Relaxed crystal structures

Ca2Rh2In (C2/c), relaxed in r2SCAN:
{"group": "C2/c", "cell": {"a": 10.242, "b": 5.657, "c": 7.911, "beta": 104.32}, "sites": [["Ca", "8f", 0.1471, 0.1445, 0.1455], ["Rh", "8f", 0.1415, 0.3499, 0.5098], ["In", "4e", 0, 0.6214, 0.25]]}

Ca2Ir2In (Immm), relaxed in r2SCAN:
{"group": "Immm", "cell": {"a": 4.287, "b": 5.848, "c": 8.773}, "sites": [["Ca", "4j", 0.5, 0, 0.296], ["Ir", "4h", 0, 0.2133, 0.5], ["In", "2a", 0, 0, 0]]}

Th2Co2In (P4/mbm), relaxed in PBEsol:
{"group": "P4/mbm", "cell": {"a": 7.427, "c": 3.64}, "sites": [["Th", "4h", 0.1691, 0.6691, 0.5], ["Co", "4g", 0.369, 0.869, 0], ["In", "2a", 0, 0, 0]]}

Th2Co2In (P4/mbm), relaxed in r2SCAN:
{"group": "P4/mbm", "cell": {"a": 7.603, "c": 3.783}, "sites": [["Th", "4h", 0.1804, 0.6804, 0.5], ["Co", "4g", 0.3871, 0.8871, 0], ["In", "2a", 0, 0, 0]]}

Th2Ru2In (P4/mbm), relaxed in PBEsol:
{"group": "P4/mbm", "cell": {"a": 7.565, "c": 3.792}, "sites": [["Th", "4h", 0.1679, 0.6679, 0.5], ["Ru", "4g", 0.3644, 0.8644, 0], ["In", "2a", 0, 0, 0]]}

Th2Ru2In (Cmmm), relaxed in PBEsol:
{"group": "Cmmm", "cell": {"a": 3.921, "b": 15.333, "c": 3.811}, "sites": [["Th", "4i", 0, 0.1475, 0], ["Ru", "4j", 0, 0.3222, 0.5], ["In", "2c", 0.5, 0, 0.5]]}

Th2Co2In (Cmmm), relaxed in r2SCAN:
{"group": "Cmmm", "cell": {"a": 3.903, "b": 14.968, "c": 3.666}, "sites": [["Th", "4i", 0, 0.1469, 0], ["Co", "4j", 0, 0.3173, 0.5], ["In", "2c", 0.5, 0, 0.5]]}

Th2Co2In (Immm), relaxed in r2SCAN:
{"group": "Immm", "cell": {"a": 4.342, "b": 5.842, "c": 8.585}, "sites": [["Th", "4j", 0.5, 0, 0.2949], ["Co", "4h", 0, 0.1919, 0.5], ["In", "2a", 0, 0, 0]]}

Y2Ni2In (Cmmm), relaxed in PBEsol:
{"group": "Cmmm", "cell": {"a": 3.853, "b": 14.037, "c": 3.645}, "sites": [["Y", "4i", 0, 0.1375, 0], ["Ni", "4j", 0, 0.3006, 0.5], ["In", "2c", 0.5, 0, 0.5]]}

Sc2Ni2In (Cmmm), relaxed in PBEsol:
{"group": "Cmmm", "cell": {"a": 3.719, "b": 13.694, "c": 3.331}, "sites": [["Sc", "4i", 0, 0.1402, 0], ["Ni", "4j", 0, 0.3041, 0.5], ["In", "2c", 0.5, 0, 0.5]]}

Sc2Ni2In (I41/amd), relaxed in r2SCAN:
{"group": "I4_1/amd", "origin": 1, "cell": {"a": 3.528, "c": 27.958}, "sites": [["Sc", "8e", 0, 0, 0.4302], ["Ni", "8e", 0, 0, 0.0971], ["In", "4a", 0, 0, 0]]}

Sc2Ni2In (Immm), relaxed in r2SCAN:
{"group": "Immm", "cell": {"a": 4.309, "b": 5.343, "c": 7.433}, "sites": [["Sc", "4j", 0.5, 0, 0.2946], ["Ni", "4h", 0, 0.2166, 0.5], ["In", "2a", 0, 0, 0]]}
